Relaxed point defects in InSbS4 (P2/m)

Each is one defect in a periodic cell, named by the atoms that it adds and removes. Nearby atoms may have rearranged, and its site needn't be the most stable one. Unless it was free, the lattice is the bulk crystal's, which may come from another functional.

Sb in place of one S atom (In8S31Sb9, charge -2, atomic moments summing to 0.7 μB), loosely relaxed in r2SCAN+rVV10:
48
Lattice="-6.376 -7.3311 5.8886 6.376 -7.3311 -5.8886 6.3847 -7.3311 5.9286" pbc="T T T"
S 4.308 -11.043 -1.468
S 7.433 -12.842 -1.38
S 7.489 -9.03 -1.365
S 4.316 -7.319 -1.407
Sb 3.201 -9.137 -0.054
Sb 3.258 -12.817 -0.014
Sb 9.467 -12.836 -0.011
Sb 3.162 -5.507 0.007
In 6.367 -14.675 0.146
In 6.392 -10.986 0.16
In 6.377 -7.513 0.376
S -1.158 -5.493 1.32
S -1.117 -9.157 1.445
S 2.16 -7.279 1.472
S 2.135 -3.806 1.488
S -1.117 -1.824 1.453
S 8.542 -14.791 1.559
S 2.092 -14.565 1.638
S -0.985 -12.818 1.596
S 5.246 -12.814 1.591
S 2.077 -10.979 1.597
S 8.552 -10.859 1.574
S 5.203 -9.229 1.635
S 5.256 -16.385 1.676
Sb 1.029 -12.795 2.976
S 4.182 -18.243 4.419
S 7.502 -16.473 4.39
S 4.242 -14.782 4.407
S 7.605 -12.834 4.378
S 4.225 -10.885 4.396
S 7.43 -9.185 4.374
S 4.163 -7.413 4.419
S -2.07 -7.213 4.418
S 7.496 -20.157 4.491
S -2.053 -11.046 4.504
S 1.105 -9.329 4.541
In 6.35 -18.27 5.815
In 6.403 -14.665 5.835
In 6.397 -10.986 5.831
In 6.351 -7.387 5.809
Sb 3.179 -12.826 5.875
Sb -3.19 -9.207 5.852
Sb 3.204 -16.47 5.955
Sb 3.206 -9.198 5.955
In -0.002 -10.801 6.327
S -1.065 -12.838 7.353
S 2.214 -14.704 7.499
S 2.24 -10.96 7.516

Sb in place of one In atom (In7S32Sb9, charge +1, atomic moments summing to 0.7 μB), loosely relaxed in r2SCAN+rVV10:
48
Lattice="-6.376 -7.3311 5.8886 6.376 -7.3311 -5.8886 6.3847 -7.3311 5.9286" pbc="T T T"
S 4.179 -11.012 -1.481
S 4.203 -7.326 -1.473
S 7.54 -12.836 -1.447
S 7.536 -9.172 -1.435
Sb 3.198 -12.808 0.015
Sb 9.557 -12.808 0.013
In 6.382 -10.997 0.012
Sb 3.192 -9.153 0
Sb 3.187 -5.503 0
In 0.007 -3.717 0.004
S 2.139 -14.662 1.512
S 8.592 -14.656 1.491
S -1.121 -12.834 1.465
S 5.22 -12.835 1.47
S 2.172 -10.991 1.472
S 8.578 -11.017 1.515
S -1.163 -9.161 1.451
S 5.222 -9.171 1.455
S 2.192 -7.33 1.484
S -1.166 -5.503 1.459
S 2.174 -3.674 1.488
S -1.122 -1.832 1.463
S 4.208 -18.318 4.449
S 4.192 -14.669 4.438
S -2.198 -10.98 4.407
S 1.16 -9.163 4.445
S -2.209 -7.34 4.444
S 4.245 -7.332 4.41
S 7.544 -16.49 4.463
S 1.16 -12.821 4.459
S 7.544 -12.834 4.458
S 4.21 -11.007 4.464
S 7.502 -9.162 4.456
In 6.384 -18.284 5.921
Sb 3.18 -16.484 5.925
In 0.01 -14.664 5.904
In 6.384 -14.659 5.924
Sb 3.183 -12.853 5.924
In -0.001 -10.999 5.905
Sb -3.18 -9.194 5.913
Sb 3.176 -9.18 5.906
In 0.008 -7.332 5.905
Sb 6.385 -7.331 5.924
S -1.157 -12.829 7.345
S 2.18 -14.668 7.413
S 2.202 -10.985 7.398
S -1.156 -9.156 7.363
S 1.127 -12.836 10.339

In in place of one S atom (In9S31Sb8, charge +1), loosely relaxed in r2SCAN+rVV10:
48
Lattice="-6.376 -7.3311 5.8886 6.376 -7.3311 -5.8886 6.3847 -7.3311 5.9286" pbc="T T T"
S 5.235 -9.139 -4.394
S 4.17 -10.97 -1.467
S 7.514 -9.05 -1.417
S 4.285 -7.331 -1.419
Sb 3.193 -12.833 -0.02
Sb 9.523 -12.821 0.008
In 6.382 -11.009 -0.026
Sb 3.193 -9.126 0.004
In 0.003 -7.328 0.043
Sb 3.203 -5.502 0.009
In -0.001 -3.66 0.044
In 6.362 -7.496 0.287
S 5.216 -12.826 1.44
S 5.154 -16.378 1.541
S 8.541 -14.677 1.483
S 2.153 -14.606 1.516
S -1.098 -12.829 1.519
S 2.155 -11.047 1.506
S 8.543 -10.971 1.489
S 5.154 -9.277 1.539
S -1.142 -9.179 1.49
S 2.225 -7.313 1.517
S -1.174 -5.496 1.46
S 2.229 -3.678 1.505
In 0.954 -12.831 3.369
S 4.289 -14.79 4.425
S 4.284 -10.865 4.428
S -2.202 -7.351 4.409
S 1.147 -5.497 4.402
S 7.527 -20.156 4.484
S 4.201 -18.31 4.458
S 7.553 -16.475 4.516
S 7.572 -12.823 4.501
S -2.098 -10.993 4.476
S 1.14 -9.275 4.474
S 7.557 -9.184 4.515
S 4.202 -7.34 4.466
In 6.362 -18.314 5.925
Sb 3.221 -16.468 5.94
Sb 3.223 -12.83 5.895
Sb -3.18 -9.184 5.891
Sb 3.223 -9.186 5.944
In 0 -7.314 5.86
In 6.369 -7.342 5.925
In -0.014 -10.825 6.179
S -1.053 -12.827 7.338
S 2.177 -14.752 7.46
S 2.181 -10.904 7.461

In in place of one S atom (In9S31Sb8, charge +3), loosely relaxed in r2SCAN+rVV10:
48
Lattice="-6.376 -7.3311 5.8886 6.376 -7.3311 -5.8886 6.3847 -7.3311 5.9286" pbc="T T T"
S 4.217 -10.994 -1.554
S 7.594 -9.134 -1.549
S 4.211 -7.335 -1.545
S 7.509 -12.813 -1.423
Sb 3.235 -12.703 -0.087
Sb 3.203 -9.14 -0.057
Sb 3.201 -5.527 -0.068
In 6.369 -14.661 0.024
Sb 9.537 -12.826 0.048
In -0.005 -10.974 0.028
In 6.362 -11.032 0.012
In 0.078 -7.329 0.007
In 6.38 -7.335 -0.039
In 0.005 -3.689 0.022
S 5.258 -9.18 1.383
S -1.159 -9.116 1.432
S -1.151 -5.538 1.435
S 2.221 -3.685 1.447
S 5.11 -16.462 1.468
S 8.536 -14.656 1.534
S 5.139 -12.855 1.484
S -1.151 -12.831 1.467
S 2.213 -10.97 1.464
S 8.523 -10.943 1.48
S 2.24 -7.326 1.456
S -1.149 -1.834 1.459
In 2.193 -14.651 2.561
S -2.139 -11.023 4.301
S 4.207 -18.356 4.449
S 4.205 -14.662 4.359
S 1.219 -12.854 4.351
S 7.54 -12.825 4.44
S -2.228 -7.331 4.44
S 4.142 -7.33 4.429
S 7.538 -20.209 4.548
S 7.539 -16.503 4.452
S 4.207 -10.961 4.458
S 1.129 -9.179 4.465
S 7.535 -9.108 4.532
Sb -3.13 -9.32 5.747
Sb 3.224 -16.505 5.902
Sb 3.231 -12.82 5.908
In -0.011 -10.957 5.903
Sb 3.156 -9.157 5.941
In 6.239 -7.328 5.874
S 2.176 -14.661 7.32
S -1.12 -12.814 7.261
S 2.15 -11.048 7.37

In in place of one S atom (In9S31Sb8, charge -1), loosely relaxed in r2SCAN+rVV10:
48
Lattice="-6.376 -7.3311 5.8886 6.376 -7.3311 -5.8886 6.3847 -7.3311 5.9286" pbc="T T T"
S 4.292 -7.341 -1.451
S 7.49 -9.164 -1.442
S 7.473 -12.819 -1.293
S 4.226 -11.083 -1.328
Sb 9.556 -12.816 0.026
Sb 3.18 -9.188 0.006
Sb 3.19 -5.487 0.006
Sb 3.189 -12.9 0.148
In 6.369 -14.664 0.277
In 6.355 -11.08 0.257
S -0.96 -12.946 1.269
S -1.084 -9.14 1.259
S -1.081 -5.528 1.254
S -0.968 -1.708 1.268
S 2.159 -7.333 1.384
S 8.645 -10.859 1.511
S 2.077 -10.791 1.504
S 5.225 -9.148 1.513
S 2.08 -3.875 1.493
S 8.67 -14.662 1.556
S 5.345 -16.505 1.739
S 5.349 -12.823 1.738
In 1.143 -14.66 2.405
S 7.657 -16.495 4.306
S 4.145 -14.658 4.269
S 7.658 -12.828 4.314
S 7.528 -9.204 4.271
S 3.951 -7.336 4.288
S 4.183 -18.321 4.369
S 1.116 -12.825 4.443
S 4.181 -11.002 4.367
S -1.985 -7.327 4.5
S -2.148 -10.906 4.574
S 1.092 -9.172 4.588
In 6.245 -7.328 5.247
In 6.461 -18.333 5.748
In 6.452 -14.667 5.674
In 6.453 -10.986 5.749
Sb 3.249 -16.488 5.831
Sb 3.247 -12.832 5.833
Sb 3.169 -9.184 5.916
In 0.007 -14.656 6.024
Sb -3.191 -9.081 6.038
In -0.009 -10.911 6.149
S 2.267 -14.662 7.327
S -1.147 -12.837 7.411
S 2.275 -11.137 7.41
S 1.155 -12.787 10.161

In in place of one S atom (In9S31Sb8, charge -3), loosely relaxed in r2SCAN+rVV10:
48
Lattice="-6.376 -7.3311 5.8886 6.376 -7.3311 -5.8886 6.3847 -7.3311 5.9286" pbc="T T T"
S 7.239 -9.143 -1.571
S 4.217 -7.305 -1.459
S 7.527 -12.847 -1.378
S 4.2 -11.054 -1.382
Sb 9.571 -12.813 0.028
Sb 3.18 -9.181 0.003
Sb 3.16 -5.486 0.005
Sb 3.234 -12.876 0.113
In 6.421 -11.037 0.114
In 6.377 -14.636 0.204
S -1.125 -5.496 1.303
S -1.034 -1.777 1.301
S -1.054 -12.929 1.353
S -0.986 -9.153 1.356
S 2.181 -7.33 1.421
S 8.656 -14.667 1.541
S 8.624 -11.044 1.55
S 2.13 -10.809 1.516
S 5.227 -9.146 1.468
S 2.065 -3.856 1.474
S 5.432 -12.755 1.633
S 5.32 -16.466 1.68
In 1.739 -14.717 2.583
S 4.174 -14.459 4.232
S 7.442 -9.205 4.238
S 4.024 -7.342 4.34
S 4.258 -18.513 4.372
S 7.612 -16.507 4.359
S 7.585 -12.863 4.374
S 1.108 -12.776 4.412
S 4.138 -10.996 4.39
S -1.97 -7.316 4.403
S -2.154 -10.962 4.493
S 1.078 -9.17 4.568
In 6.275 -7.357 5.494
In 6.44 -18.361 5.844
In 6.414 -14.685 5.787
In 6.417 -10.99 5.765
Sb 3.26 -16.53 5.896
In 0.012 -14.664 5.934
Sb 3.203 -12.837 5.859
Sb 3.177 -9.172 5.907
Sb -3.196 -9.088 5.875
In -0.038 -10.903 6.114
S -1.153 -12.849 7.346
S 2.162 -14.507 7.374
S 2.243 -11.072 7.398
S 1.121 -12.834 10.275

In in place of one S atom (In9S31Sb8, charge +2, atomic moments summing to 0.7 μB), loosely relaxed in r2SCAN+rVV10:
48
Lattice="-6.376 -7.3311 5.8886 6.376 -7.3311 -5.8886 6.3847 -7.3311 5.9286" pbc="T T T"
S 4.178 -10.967 -1.466
S 7.502 -9.039 -1.387
S 4.286 -7.324 -1.412
Sb 3.189 -12.831 -0.025
Sb 9.515 -12.819 0.025
In 6.37 -11.014 0.001
Sb 3.201 -9.13 0.003
In 0.02 -7.332 0.008
Sb 3.198 -5.489 0.005
In 0.032 -3.658 0.008
In 6.333 -7.493 0.309
S -1.142 -1.82 1.445
S 8.547 -14.666 1.497
S 2.141 -14.611 1.5
S -1.095 -12.83 1.479
S 5.198 -12.827 1.454
S 2.139 -11.045 1.492
S 8.546 -10.977 1.505
S -1.141 -9.172 1.452
S 2.215 -7.314 1.497
S -1.096 -5.491 1.503
S 2.218 -3.673 1.506
S 5.147 -16.374 1.575
S 5.148 -9.281 1.575
In 1.006 -12.829 3.357
S 4.183 -18.331 4.449
S 4.23 -14.702 4.435
S 4.235 -10.955 4.445
S -2.199 -7.361 4.419
S 1.143 -5.498 4.428
S 7.535 -20.155 4.46
S 7.575 -16.48 4.485
S 7.574 -12.83 4.477
S -2.087 -10.991 4.473
S 1.124 -9.285 4.5
S 7.577 -9.172 4.479
S 4.182 -7.318 4.46
In 6.368 -18.314 5.888
Sb 3.213 -16.48 5.931
Sb -3.177 -9.193 5.893
Sb 3.208 -9.176 5.933
In -0.011 -7.311 5.887
In 6.376 -7.339 5.889
Sb 3.313 -12.832 6
In -0.043 -10.831 6.199
S 2.188 -14.69 7.449
S -1.074 -12.827 7.357
S 2.189 -10.97 7.449

In in place of one Sb atom (In9S32Sb7, charge -4), relaxed in r2SCAN+rVV10:
48
Lattice="-6.376 -7.3311 5.8886 6.376 -7.3311 -5.8886 6.3847 -7.3311 5.9286" pbc="T T T"
S 5.218 -9.118 -4.443
S 4.229 -10.895 -1.493
S 4.161 -7.331 -1.471
S 7.534 -9.212 -1.437
In 6.339 -14.641 0.021
In 3.194 -12.831 -0.002
Sb 9.566 -12.83 0.02
In 0.039 -11.016 -0.015
In 6.343 -11.022 0.02
Sb 3.189 -9.203 0.005
In -0.021 -7.326 0.046
Sb 3.196 -5.495 0.002
In -0.017 -3.674 0.047
S -1.159 -9.216 1.445
S 5.237 -9.126 1.445
S 2.151 -14.764 1.492
S 8.569 -14.664 1.486
S -1.155 -12.829 1.452
S 5.305 -12.829 1.491
S 8.569 -10.998 1.491
S 2.152 -10.901 1.496
S 2.215 -7.326 1.473
S -0.964 -5.499 1.542
S 2.214 -3.671 1.479
S 4.194 -18.327 4.449
S 4.265 -14.831 4.405
S 0.966 -12.831 4.36
S -2.211 -10.999 4.412
S 4.266 -10.834 4.407
S -2.149 -7.438 4.396
S 4.191 -7.336 4.447
S 1.157 -5.503 4.431
S 7.528 -16.449 4.491
S 7.546 -12.832 4.481
S 7.528 -9.212 4.491
S 1.158 -9.117 4.453
Sb 3.191 -16.494 5.915
In 0.016 -14.657 5.853
Sb 3.197 -12.834 5.91
In 0.015 -11.005 5.853
Sb 3.193 -9.171 5.914
Sb -3.185 -9.133 5.892
In -6.341 -7.315 5.873
S -1.14 -9.207 7.334
S 2.118 -14.827 7.419
S -1.154 -12.831 7.354
S 2.119 -10.837 7.418
S 1.083 -12.832 10.338

In in place of one Sb atom (In9S32Sb7, charge -2), loosely relaxed in r2SCAN+rVV10:
48
Lattice="-6.376 -7.3311 5.8886 6.376 -7.3311 -5.8886 6.3847 -7.3311 5.9286" pbc="T T T"
S 4.265 -10.887 -1.463
S 7.533 -12.835 -1.393
S 7.516 -9.177 -1.365
S 4.222 -7.317 -1.436
In 3.188 -12.837 -0.005
Sb 9.582 -12.828 0.02
Sb 3.188 -9.205 0.005
Sb 3.179 -5.5 0.002
In 6.334 -14.65 0.102
In 6.336 -11.017 0.1
In 6.373 -7.344 0.088
S -1.147 -12.835 1.415
S -1.131 -9.174 1.374
S -1.135 -5.501 1.415
S 2.157 -3.676 1.447
S -1.134 -1.823 1.368
S 5.197 -16.526 1.537
S 2.107 -14.773 1.472
S 8.595 -14.662 1.514
S 5.286 -12.832 1.522
S 8.597 -10.993 1.515
S 2.106 -10.891 1.462
S 5.198 -9.135 1.531
S 2.154 -7.323 1.451
S 4.164 -18.319 4.406
S 7.561 -16.466 4.406
S 4.176 -14.655 4.41
S 7.562 -12.831 4.419
S 4.173 -11.007 4.414
S 7.562 -9.2 4.408
S -2.106 -7.448 4.418
S 4.168 -7.343 4.412
S 1.14 -12.827 4.505
S -2.158 -11.012 4.451
S 1.137 -9.155 4.521
In 6.418 -18.352 5.83
Sb 3.199 -16.505 5.911
In 6.391 -14.666 5.853
Sb 3.202 -12.836 5.915
In 6.392 -10.997 5.854
Sb 3.191 -9.155 5.913
Sb -3.185 -9.12 5.895
In -0.009 -10.985 5.978
S 2.214 -14.658 7.416
S -1.183 -12.833 7.392
S 2.214 -11.012 7.411
S 1.101 -12.828 10.286
In 0.051 -14.64 11.72

In in place of one Sb atom (In9S32Sb7, charge -3, atomic moments summing to 0.7 μB), loosely relaxed in r2SCAN+rVV10:
48
Lattice="-6.376 -7.3311 5.8886 6.376 -7.3311 -5.8886 6.3847 -7.3311 5.9286" pbc="T T T"
S 4.239 -10.891 -1.48
S 4.19 -7.324 -1.462
S 7.531 -12.836 -1.429
S 7.526 -9.195 -1.406
In 6.328 -14.645 0.05
In 3.191 -12.838 -0.001
Sb 9.571 -12.825 0.021
In 6.337 -11.019 0.049
Sb 3.189 -9.202 0.005
In 6.379 -7.335 0.014
Sb 3.187 -5.502 0.001
S -1.152 -12.833 1.436
S -1.146 -9.197 1.413
S -1.146 -1.805 1.413
S 2.135 -14.769 1.493
S 8.573 -14.669 1.492
S 5.298 -12.828 1.502
S 8.575 -10.991 1.501
S 2.139 -10.896 1.484
S 5.22 -9.128 1.483
S 2.187 -7.324 1.469
S -1.056 -5.497 1.483
S 2.19 -3.673 1.464
S 4.188 -18.319 4.432
S 4.228 -14.749 4.409
S 1.057 -12.83 4.422
S -2.186 -11.006 4.433
S 4.227 -10.917 4.409
S -2.135 -7.442 4.397
S 4.187 -7.342 4.44
S 7.542 -16.455 4.456
S 7.551 -12.832 4.453
S 7.544 -9.207 4.456
S 1.15 -9.134 4.482
In 6.426 -18.351 5.881
Sb 3.193 -16.496 5.914
In 6.38 -14.661 5.924
Sb 3.197 -12.834 5.911
In 0.006 -10.995 5.905
In 6.381 -11.001 5.922
Sb 3.192 -9.172 5.915
Sb -3.185 -9.119 5.893
S 2.158 -14.746 7.415
S -1.166 -12.83 7.366
S 2.16 -10.921 7.417
S -1.157 -9.207 7.374
S 1.09 -12.831 10.318
In 0.054 -14.643 11.772

Sb in place of one In atom (In19S80Sb21, charge +2), relaxed in r2SCAN+rVV10:
120
Lattice="0 -14.6622 0 6.3716 -7.3311 -11.7972 12.7651 -7.3311 5.9485" pbc="T T T"
S 8.443 -21.99 -10.296
S 8.538 -18.34 -10.316
S 8.55 -14.662 -10.314
S 8.539 -10.981 -10.312
S 10.562 -21.993 -7.363
S 4.201 -18.347 -7.372
S 10.574 -18.329 -7.363
S 4.195 -14.664 -7.391
S 10.574 -14.662 -7.367
S 4.201 -10.979 -7.372
S 10.574 -10.993 -7.365
S 4.201 -7.334 -7.354
S 13.924 -23.838 -7.308
S 7.53 -20.161 -7.32
S 13.925 -20.147 -7.307
S 7.534 -16.502 -7.338
S 13.93 -16.482 -7.347
S 7.532 -12.819 -7.339
S 13.93 -12.843 -7.347
S 7.529 -9.161 -7.321
Sb 15.943 -23.812 -5.852
In 12.747 -21.991 -5.87
Sb 9.562 -20.156 -5.873
In 6.374 -18.328 -5.869
In 12.741 -18.326 -5.869
Sb 9.565 -16.493 -5.885
Sb 15.913 -16.519 -5.883
In 6.376 -14.662 -5.894
In 12.743 -14.661 -5.879
Sb 9.564 -12.824 -5.888
Sb 15.911 -12.801 -5.882
In 6.374 -10.993 -5.869
In 12.74 -10.995 -5.87
Sb 3.189 -9.161 -5.881
Sb 9.563 -9.161 -5.874
In 6.377 -7.33 -5.856
Sb 3.19 -5.501 -5.882
Sb 15.941 -20.17 -5.848
S 18.044 -27.554 -4.417
S 14.973 -25.683 -4.37
S 17.974 -23.833 -4.384
S 14.944 -21.99 -4.369
S 11.606 -20.161 -4.42
S 17.973 -20.152 -4.381
S 8.571 -18.316 -4.396
S 14.974 -18.294 -4.367
S 5.205 -16.487 -4.443
S 11.616 -16.49 -4.43
S 18.044 -16.427 -4.414
S 8.57 -14.657 -4.407
S 14.988 -14.658 -4.401
S 5.206 -12.835 -4.443
S 11.615 -12.83 -4.432
S 8.571 -10.998 -4.397
S 5.212 -9.166 -4.41
S 11.606 -9.158 -4.422
S 8.573 -7.327 -4.389
S 5.213 -5.494 -4.412
S 10.564 -21.997 -1.461
S 10.566 -18.326 -1.453
S 4.164 -11.03 -1.483
S 10.567 -11.008 -1.454
S 1.164 -9.172 -1.469
S 4.193 -7.334 -1.481
S 1.164 -5.492 -1.465
S 4.165 -3.641 -1.479
S 13.925 -23.83 -1.438
S 7.531 -20.166 -1.428
S 13.926 -20.159 -1.44
S 7.523 -16.494 -1.418
S 13.932 -16.489 -1.407
S 4.149 -14.666 -1.449
S 10.568 -14.667 -1.443
S 1.094 -12.897 -1.436
S 7.521 -12.835 -1.419
S 13.933 -12.837 -1.407
S 7.532 -9.163 -1.429
S 1.094 -1.77 -1.433
Sb 15.948 -23.823 0.032
In 12.761 -21.994 0.006
Sb 9.575 -20.163 0.025
Sb 15.949 -20.163 0.031
In 6.398 -18.33 0.02
In 12.764 -18.331 0.019
Sb 3.227 -16.523 0.032
Sb 9.574 -16.499 0.038
In 6.394 -14.663 0.029
In 12.762 -14.663 0.044
Sb 3.225 -12.805 0.033
Sb 9.572 -12.831 0.036
In 6.396 -10.997 0.019
In 12.763 -10.997 0.019
In 0.001 -10.941 -0.003
Sb 3.196 -9.154 -0.002
Sb 9.575 -9.168 0.023
In 0 -7.331 0
In 6.39 -7.333 0.02
Sb 3.195 -5.512 0.002
In 0.001 -3.721 0.002
Sb 0 0 -0.001
S 14.936 -21.991 1.504
S 11.608 -20.163 1.471
S 8.564 -18.33 1.515
S 14.936 -18.345 1.522
S 5.208 -16.482 1.497
S 11.606 -16.505 1.489
S 8.563 -14.662 1.517
S 14.942 -14.66 1.542
S 5.207 -12.842 1.497
S 11.604 -12.822 1.488
S 8.563 -10.995 1.513
S 14.936 -10.977 1.523
S 5.213 -9.177 1.457
S 11.608 -9.163 1.47
S 8.575 -7.331 1.513
S 5.214 -5.485 1.459
S 10.694 -7.334 4.446
S 10.599 -18.343 4.462
S 10.587 -14.662 4.464
S 10.6 -10.984 4.466
